Relaxed structures: amorphous Ta50Pb35Ti15 oxide

A learned potential made each cell by melting and quenching, and DFT then relaxed it at 0 K.

A cell of the glass, with its volume free (O67Pb12Ta18Ti5), relaxed in r2SCAN+rVV10:
102
Lattice="11.5743 0 0 0 11.5743 0 0 0 11.5743" pbc="T T T"
O 10.244 8.312 0.113
Pb 10.472 5.979 0.184
Ta 11.489 9.724 0.184
Pb 7.788 11.274 0.299
O 10.476 11.283 0.343
Pb 11.284 1.955 0.617
Ta 5.479 2.323 0.657
O 8.735 3.938 0.694
O 6.102 4.197 0.736
O 3.871 5.416 0.81
Ta 2.052 5.358 0.932
O 1.132 7.084 0.869
O 2.14 0.845 1.106
Ta 5.35 8.479 1.226
Ta 7.599 5.41 1.452
O 1.519 3.647 1.609
O 5.804 0.865 1.765
O 6.156 6.855 1.828
O 0.801 9.541 1.844
O 3.555 8.505 1.985
O 4.133 2.917 2.166
O 9.135 6.173 2.283
O 5.846 9.88 2.333
Ta 2.462 2.002 2.586
Ta 1.817 8.025 2.589
O 2.367 6.168 2.827
Pb 4.606 5.071 3.023
O 0.572 1.753 3.108
O 7.138 4.409 3.148
Ti 6.451 11.453 3.248
O 11.419 5.198 3.32
O 9.82 2.823 3.429
O 11.488 7.845 3.59
O 8.034 10.469 3.582
O 7.34 1.572 3.846
Ta 0 3.431 3.946
O 3.078 1.031 4.072
Ta 10.055 6.473 4.071
Ti 8.193 3.296 4.154
O 2.196 3.461 4.153
O 8.743 7.85 4.296
O 2.122 8.606 4.405
O 5.536 11.527 4.743
O 9.178 4.96 4.865
Ta 8.168 9.453 5.15
O 0.776 10.642 5.196
O 6.455 8.553 5.38
Ta 0.254 8.798 5.366
O 4.995 2.448 5.578
Ta 3.129 2.572 5.624
Pb 3.039 10.643 5.562
Pb 10.6 0.511 5.741
Ti 6.622 1.347 5.687
O 11.441 3.306 5.748
O 10.059 9.641 5.708
O 10.83 6.904 5.826
O 7.722 2.928 5.903
Pb 2.759 6.307 6.033
O 7.82 11.353 5.971
O 2.348 1.258 6.686
O 3.065 4.04 6.749
O 4.943 6.531 6.713
O 1.222 8.479 6.906
Ta 6.474 7.538 7.03
Pb 9.909 5.032 7.089
O 7.735 6.234 7.149
O 7.802 9.275 7.338
Pb 5.897 4.059 7.468
O 6.523 1.156 7.553
O 0.103 0.338 7.851
O 9.314 0.516 7.875
Ta 7.583 11.164 7.97
O 2.144 6.136 8.158
Ti 1.517 1.335 8.47
O 1.295 3.096 8.594
O 3.509 9.117 8.663
Ti 2.411 4.52 8.949
O 6.073 7.89 8.902
O 6.044 10.604 8.997
Pb 1.513 8.124 9.099
O 2.976 0.447 9.158
O 4.127 4.187 9.261
Ta 10.461 0.126 9.424
O 7.142 3.921 9.378
O 11.068 9.94 9.71
O 9.829 4.505 9.817
Ta 4.947 9.258 9.781
O 8.556 10.831 9.759
Pb 8.407 8.227 10.027
O 0.633 0.968 10.216
O 9.612 1.738 10.283
Ta 8.542 3.34 10.443
Pb 5.387 5.668 10.484
O 1.739 5.031 10.651
Ta 2.872 0.086 10.994
O 1.707 10.135 11.041
O 4.415 7.923 11.126
O 4.075 1.774 11.183
O 7.052 1.886 11.223
O 4.363 10.571 11.225
O 7.958 6.322 11.398
O 6.65 9.115 11.397

A cell of the glass, with its volume free (O68Pb13Ta18Ti5), relaxed in r2SCAN+rVV10:
104
Lattice="11.8355 0 0 0 11.8355 0 0 0 11.8355" pbc="T T T"
Ta 7.675 3.888 0.195
O 9.102 5.355 0.195
O 5.888 3.022 0.312
Ti 0.571 9.273 0.34
Ta 9.327 10.496 0.53
O 6.546 5.393 0.928
O 0.244 5.558 0.881
Pb 6.457 7.697 0.941
Ti 4.805 4.69 1.016
Ti 2.242 6.253 1.119
O 8.673 8.788 1.116
Ta 2.748 0.331 1.177
O 2.708 4.357 1.206
O 3.717 10.568 1.243
O 4.093 6.496 1.326
O 1.757 8.239 1.262
Pb 10.576 1.982 1.365
O 1.07 11.04 1.412
O 9.084 0.083 1.627
O 1.548 1.912 1.562
O 8.261 3.034 1.732
O 10.84 9.584 2.226
O 6.137 10.027 2.368
O 3.716 1.203 2.604
Ta 2.798 2.981 2.581
O 4.661 3.683 2.593
O 10.412 6.795 2.578
Pb 6.363 1.851 2.7
Pb 3.562 8.899 2.696
O 11.185 3.649 2.829
Ta 11.71 5.443 2.804
O 1.63 6.113 2.949
O 7.562 7.342 2.941
Ta 9.143 8.201 2.997
Ta 0.105 10.813 3.17
O 11.312 0.698 3.347
O 1.849 10.069 3.747
O 8.624 9.882 3.898
Ta 6.713 10.231 4.064
O 1.999 3.356 4.168
O 7.167 0.23 4.484
O 6.217 2.825 4.819
O 11.516 5.376 4.775
O 9.62 7.754 4.902
Pb 11.534 2.854 5.096
O 6.408 8.615 5.141
O 11.634 10.4 5.06
O 5.027 10.652 5.096
O 9.117 2.591 5.324
Pb 9.273 0.068 5.539
O 3.161 8.628 5.532
Ti 11.039 6.906 5.625
O 7.655 5.352 5.718
Ta 1.524 9.693 5.714
Ta 7.586 3.521 5.825
O 0.592 8.022 5.879
O 2.31 11.563 5.893
Ti 4.799 9.075 6.118
Pb 5.635 0.678 6.418
Pb 2.561 4.676 6.43
Pb 7.876 7.353 6.609
O 2.909 2.46 6.998
O 7.491 11.236 7.021
O 10.339 6.416 7.168
Ta 2.035 0.885 7.324
O 0.483 4.165 7.271
O 5.492 7.722 7.362
O 0.215 1.087 7.46
O 7.099 2.859 7.536
O 1.553 9.828 7.705
O 4.457 10 7.723
O 9.596 4.073 8.319
O 3.455 5.07 8.513
Ta 11.365 5.248 8.459
O 0.787 6.579 8.633
O 9.808 10.672 8.641
O 8.988 1.196 8.732
O 2.704 0.103 8.925
Ta 7.952 11.232 8.888
Pb 11.281 8.517 8.992
Ta 5.414 8.652 9.021
Ta 8.369 2.986 9.104
O 3.284 8.076 9.065
O 7.116 9.405 9.081
Ta 2.778 9.992 9.212
Pb 11.061 0.502 9.496
O 6.517 0.557 9.452
O 10.076 6.639 9.678
Pb 4.863 2.89 9.9
Ta 3.563 6.242 9.9
O 6.988 4.003 10.001
O 5.356 7.132 10.161
O 4.508 10.016 10.227
O 11.464 4.588 10.307
O 1.545 9.749 10.601
O 8.228 10.912 10.925
O 8.951 2.78 10.951
O 4.317 4.812 11.005
O 2.134 6.413 11.089
Ta 10.701 5.993 11.341
O 3.573 0.971 11.498
O 10.98 10.586 11.513
Pb 5.646 11.551 11.543
O 11.355 7.904 11.569

A cell of the glass, with its volume free (O64Pb12Ta16Ti6), relaxed in r2SCAN+rVV10:
98
Lattice="11.3183 0 0 0 11.3183 0 0 0 11.3183" pbc="T T T"
O 8.539 10.307 0.018
O 4.575 9.49 0.144
O 6.022 0.519 0.152
O 0.243 6.058 0.202
Ta 6.703 9.931 0.225
Ti 4.909 7.281 0.418
Pb 10.181 3.467 0.616
O 6.675 8.053 0.622
O 3.398 3.395 0.746
O 4.888 5.4 0.685
O 11.106 1.138 0.767
Pb 9.161 6.797 0.893
O 8.302 2.142 1.04
O 10.708 9.076 1.127
O 2.125 9.05 1.585
Ta 6.813 1.395 1.74
Pb 9.773 11.005 1.876
O 6.897 10.585 2.087
O 5.564 2.714 2.161
O 4.679 7.539 2.244
Ta 4.172 4.25 2.35
O 9.271 4.97 2.302
Ti 0.568 8.465 2.285
Pb 3.264 0.712 2.373
O 11.21 6.828 2.907
O 2.694 5.147 3.112
O 0.203 3.749 3.246
O 5.484 5.224 3.33
O 7.472 1.149 3.565
O 3.367 2.813 3.576
Ta 10.508 5.278 3.707
O 1.509 0.589 3.793
Ta 5.505 7.118 3.913
O 0.472 9.342 3.853
O 4.834 0.165 3.974
Ti 7.046 10.586 4.086
O 5.809 9.069 4.339
Ta 1.905 3.823 4.529
O 8.652 9.919 4.497
Pb 10.245 1.717 4.611
O 7.266 6.811 4.585
Ti 1.257 10.646 4.938
Pb 5.691 2.108 5.036
Pb 2.035 7.383 4.963
O 2.989 9.739 4.974
O 9.3 5.146 5.193
O 0.68 5.335 5.182
O 4.306 6.859 5.266
O 0.944 2.493 5.527
O 9.8 7.767 5.487
O 10.766 11.02 5.577
Ta 4.68 10.328 5.665
O 6.58 11.165 5.739
O 2.962 4.191 6.004
Ta 8.388 6.693 6.12
Ta 9.56 9.623 6.246
O 9.417 2.171 6.648
O 4.248 0.541 6.677
O 1.677 10.883 6.896
O 5.555 3.659 7.051
O 8.057 8.519 7.076
O 5.22 9.133 7.149
O 2.2 7.955 7.151
Pb 11.015 4.466 7.29
Pb 4.243 5.639 7.346
Pb 2.4 1.951 7.366
O 6.715 6.425 7.393
O 10.976 8.982 7.384
O 9.17 5.792 7.714
O 9.013 10.903 7.697
Ta 1.487 9.398 8.053
Ta 8.774 1.435 8.193
O 6.838 1.311 8.394
Ta 6.364 8.197 8.421
Ti 6.166 3.09 8.571
O 8.089 3.472 8.616
O 0.588 5.995 8.665
Pb 4.878 0.168 9.172
Ta 7.874 5.426 9.169
O 3.044 9.807 9.155
O 0.235 10.662 9.268
O 6.647 9.775 9.544
O 10.019 1.542 9.583
O 1.442 2.195 9.586
O 4.607 2.662 9.556
O 6.07 4.751 9.623
O 7.86 7.311 9.558
O 5.19 7.432 9.615
Pb 9.783 9.136 9.664
O 2.876 5.054 9.852
O 1.167 8.368 9.963
Ta 1.451 6.41 10.212
Ta 0.532 0.841 10.376
Ti 4.196 4.14 10.622
O 8.843 5.096 10.705
Ta 2.718 9.35 11.065
O 3.075 7.338 11.183
O 2.032 11.144 11.2

A cell of the glass, with its volume free (O67Pb12Ta18Ti5), relaxed in r2SCAN+rVV10:
102
Lattice="11.5485 0 0 0 11.5485 0 0 0 11.5485" pbc="T T T"
O 5.524 3.784 0.022
O 1.885 7.363 0.051
Pb 9.828 4.999 0.194
O 6.703 8.402 0.266
O 2.832 3.574 0.367
O 0.32 9.514 0.845
Ta 0.174 7.541 0.915
O 8.28 3.133 0.953
O 7.749 5.715 1.117
Ta 6.741 4.187 1.372
Ta 9.734 1.909 1.503
Pb 7.321 11.076 1.454
Pb 2.939 5.434 1.615
O 10.936 0.414 1.717
Pb 1.595 2.003 1.721
O 0.16 5.77 1.706
O 9.123 9.757 1.764
O 4.275 1.821 2.013
Pb 7.363 7.787 2.294
Pb 2.925 9.594 2.283
O 5.248 5.174 2.357
Ta 10.87 10.172 2.408
O 10.714 3.183 2.524
O 11.24 8.129 2.716
O 8.582 1.098 2.782
O 5.356 9.209 2.947
O 1.86 4.085 3.124
O 6.826 3.521 3.21
O 1.01 10.552 3.354
Ti 0.048 4.653 3.583
Ta 4.322 1.402 3.822
O 2.712 7.882 3.812
O 7.505 9.936 3.943
O 3.797 11.035 3.851
O 6.107 0.557 3.989
Ta 5.516 4.887 4.23
O 2.44 1.811 4.271
O 0.56 6.285 4.254
O 9.828 4.925 4.434
O 5.322 6.781 4.397
O 10.195 9.733 4.376
O 9.258 7.494 4.492
Ta 5.543 10.209 4.477
Pb 7.834 2.051 4.613
O 4.723 3.112 4.629
Ta 11.265 7.895 4.711
O 3.572 5.194 4.944
Ti 2.449 3.536 5.027
O 7.14 5.048 5.228
O 0.674 3.823 5.267
Ta 3.572 7.191 5.281
Ta 8.495 9.168 5.385
Ti 8.749 5.863 5.513
Pb 1.527 11.236 5.498
O 4.467 8.952 5.67
O 0.885 8.929 5.805
O 4.395 0.785 5.956
O 6.671 9.906 6.169
O 7.668 7.593 6.301
O 10.789 7.126 6.447
O 10.999 0.368 6.475
O 2.198 6.877 6.653
O 3.003 3.023 6.799
O 4.861 6.813 7.007
O 9.185 9.873 6.956
O 9.132 4.961 7.124
Ta 5.928 8.359 7.209
Pb 11.523 4.643 7.491
Ta 3.944 1.516 7.611
Ta 0.853 7.956 7.636
Ti 10.365 11.073 7.807
O 6.41 4.398 8.089
O 2.681 0.349 8.186
O 5.817 1.032 8.254
O 11.475 9.56 8.256
O 5.007 9.402 8.441
Pb 4.339 5.149 8.539
Ta 8.152 4.245 8.646
O 8.816 0.439 8.716
O 0.058 6.693 8.799
O 2.288 8.453 8.837
O 10.061 3.303 8.857
O 6.899 7.845 8.866
Pb 9.395 7.746 9.188
O 11.276 0.585 9.312
O 4.004 2.599 9.389
Ta 6.981 0.774 9.649
O 7.877 2.587 9.683
O 8.471 5.605 9.814
Ta 9.906 1.707 9.935
Pb 1.696 10.989 10.025
O 4.59 7.044 10.116
O 6.914 10.463 10.105
Ta 5.886 8.83 10.227
Ti 3.122 8.025 10.373
O 4.095 9.412 10.973
O 5.807 1.196 11.065
Ta 4.131 2.301 11.243
O 8.835 0.835 11.392
O 2.863 0.906 11.389
O 10.86 2.447 11.425
O 10.257 7.342 11.386

A cell of the glass, with its volume free (O67Pb12Ta18Ti5), relaxed in r2SCAN+rVV10:
102
Lattice="11.5322 0 0 0 11.5322 0 0 0 11.5322" pbc="T T T"
O 9.89 5.575 0.003
O 1.889 8.85 0.09
O 11.519 10.689 0.25
O 5.864 2.009 0.518
O 8.118 0.96 0.819
O 2.961 2.007 0.802
O 11.078 7.876 0.818
O 6.153 10.612 0.76
O 3.51 6.554 0.856
Ta 1.752 6.929 0.85
Pb 4.518 8.789 1.068
Pb 8.244 9.602 1.125
O 7.326 4.556 1.227
Ti 8.151 2.963 1.4
O 4.666 4.216 1.477
O 6.226 7.2 1.594
Ta 0.584 9.542 1.586
Ti 6.324 0.524 1.747
O 0.934 5.352 1.656
O 9.856 3.405 2.063
O 1.953 10.833 2.219
Ta 5.821 5.545 2.332
Ta 2.684 0.987 2.435
O 0.932 2.036 2.372
Pb 10.278 5.691 2.386
O 1.555 8.01 2.426
O 4.563 0.713 2.615
O 10.681 9.833 2.883
O 7.312 2.475 2.988
Pb 2.736 4.358 2.965
O 9.849 0.916 3.066
O 7.183 11.13 3.145
Ti 10.947 2.366 3.286
O 4.393 5.892 3.553
O 7.036 5.165 3.738
O 2.539 1.31 4.329
Ta 10.399 11.096 4.307
O 11.107 3.825 4.433
O 7.875 8.629 4.419
O 5.19 9.728 4.516
Ta 6.894 3.426 4.719
Ti 7.042 10.11 4.675
O 0.002 1.133 4.798
O 5.069 3.311 4.837
O 2.011 5.004 5.115
Pb 4.75 0.915 5.272
O 0.309 10.316 5.343
O 8.887 11.07 5.388
O 2.92 7.699 5.564
O 2.869 10.562 5.692
Ta 1.525 0.327 5.844
O 7.237 1.808 5.794
O 10.81 6.191 5.751
Pb 4.116 5.735 5.856
Ta 4.094 9.033 5.949
Ta 0.416 4.711 5.96
Pb 7.862 6.872 6.053
O 7.44 4.429 6.189
O 5.541 7.83 6.485
O 6.646 10.854 6.509
O 0.548 3.005 6.916
Pb 0.063 7.974 6.89
Ta 8.003 0.532 7.049
O 2.929 1.295 6.976
O 9.616 1.754 7.139
O 0.522 0.258 7.488
O 9.326 8.164 7.451
O 1.045 5.631 7.719
O 4.031 9.328 7.879
O 9.131 10.823 8.026
Pb 6.083 3.934 8.123
O 3.123 4.057 8.072
Ta 11.174 1.836 8.158
Ti 2.924 2.277 8.524
O 6.087 6.292 8.47
Ta 5.232 7.986 8.638
O 6.959 8.96 8.653
O 3.485 6.788 8.79
O 7.483 1.217 8.87
Ta 8.78 9.2 8.916
O 8.033 4.519 9.002
Ta 2.293 5.466 9.146
O 10.266 6.094 9.086
O 10.989 3.508 9.251
O 1.41 1.796 9.397
O 10.964 8.852 9.464
O 4.22 1.979 9.727
O 10.339 1.029 9.805
Pb 1.192 10.337 9.921
Ta 9.564 4.476 9.95
Ta 8.58 0.946 10.421
O 5.458 4.35 10.39
O 1.05 6.491 10.48
Ta 10.621 7.275 10.534
O 5.197 8.148 10.505
O 2.634 4.201 10.65
O 8.805 7.978 10.553
O 8.551 10.578 10.562
Pb 6.833 6.226 10.762
O 8.847 2.905 11.006
Ta 4.51 3.095 11.352
Pb 0.878 2.892 11.465

A cell of the glass, with its volume free (O68Pb13Ta18Ti5), relaxed in r2SCAN+rVV10:
104
Lattice="11.9593 0 0 0 11.9593 0 0 0 11.9593" pbc="T T T"
O 8.923 5.764 0.091
O 8.444 0.295 0.17
Ta 9.547 3.986 0.413
O 10.448 2.152 0.711
O 11.288 11.93 0.677
Ti 7.015 1.498 0.83
Ta 7.939 7.252 0.876
O 6.03 11.486 0.904
O 7.777 3.181 1.008
Pb 11.811 7.013 0.985
O 6.49 8.639 1.189
O 0.212 9.392 1.44
O 3.074 0.281 1.547
Pb 8.141 10.512 1.654
O 4.344 6.892 1.944
O 5.554 1.768 2.037
Ta 11.605 1.389 2.115
O 0.882 2.795 2.086
O 10.037 4.28 2.207
Pb 5.567 4.661 2.174
Ta 4.722 11.723 2.206
O 9.115 7.752 2.332
O 2.832 4.785 2.351
O 4.419 9.851 2.456
O 7.812 0.822 2.613
O 7.029 6.432 2.59
O 1.571 7.302 2.7
Ti 5.482 8.349 2.657
O 0.57 0.055 3.016
Ta 3.037 6.485 3.433
Pb 1.374 9.873 3.426
O 10.506 1.887 3.524
Ta 1.686 3.816 3.518
Ta 6.635 1.523 3.93
O 6.803 8.706 3.872
O 5.375 0.037 3.997
Ta 9.904 3.836 4.096
Ta 8.203 7.274 4.077
O 2.752 2.492 4.209
O 11.868 4.019 4.336
O 4.876 5.533 4.285
O 9.266 5.63 4.298
O 3.901 8.035 4.312
O 8.126 2.948 4.376
O 5.338 2.844 4.527
O 2.136 5.351 4.711
O 11.506 10.391 5.008
O 9.457 8.324 5.104
O 2.371 11.569 5.16
Pb 0.253 0.635 5.28
O 7.149 6.673 5.583
O 7.227 0.988 5.659
Ta 3.874 2.723 5.866
Ti 5.617 5.51 5.916
O 9.881 3.647 6.042
Ti 4.296 8.472 6.062
Ta 10.405 9.511 6.262
O 5.098 10.139 6.371
Ta 8.174 2.68 6.512
O 7.109 4.329 6.48
O 2.141 3.019 6.635
O 2.762 9.209 6.649
Ta 3.463 11.251 6.579
O 4.298 1.073 6.69
O 9.438 1.17 6.832
O 4.57 4.169 6.782
O 4.785 6.934 6.819
Pb 0.278 4.405 6.938
O 8.959 10.249 7.161
Pb 8.672 5.839 7.319
O 11.321 8.392 7.394
Pb 7.051 11.437 7.43
O 11.793 2.145 7.606
O 11.472 11.149 7.675
O 6.924 1.839 7.957
O 2.515 11.45 8.133
Ta 10.644 0.786 8.236
O 8.74 3.498 8.286
Pb 1.192 9.51 8.533
Pb 1.808 2.141 8.815
O 7.195 6.755 8.909
O 1.048 4.268 9.246
O 8.984 0.77 9.41
Ta 7.584 2.513 9.595
Pb 9.607 8.849 9.747
O 6.449 4.061 9.817
O 11.496 1.198 9.983
O 4.279 6.354 9.98
Ta 6.06 5.882 10.058
O 10.357 10.827 10.688
O 9.158 2.775 10.79
O 11.686 8.562 10.849
O 6.533 1.663 10.975
Ti 1.075 4.314 11.048
O 1.594 10.857 11.047
Ta 10.017 0.851 11.214
Pb 3.106 0.737 11.347
O 1.925 2.763 11.381
O 11.279 4.452 11.634
Pb 3.308 7.429 11.705
Ta 0.008 10.242 11.748
O 1.685 5.949 11.758
O 6.414 6.31 11.831
O 8.665 8.596 11.756
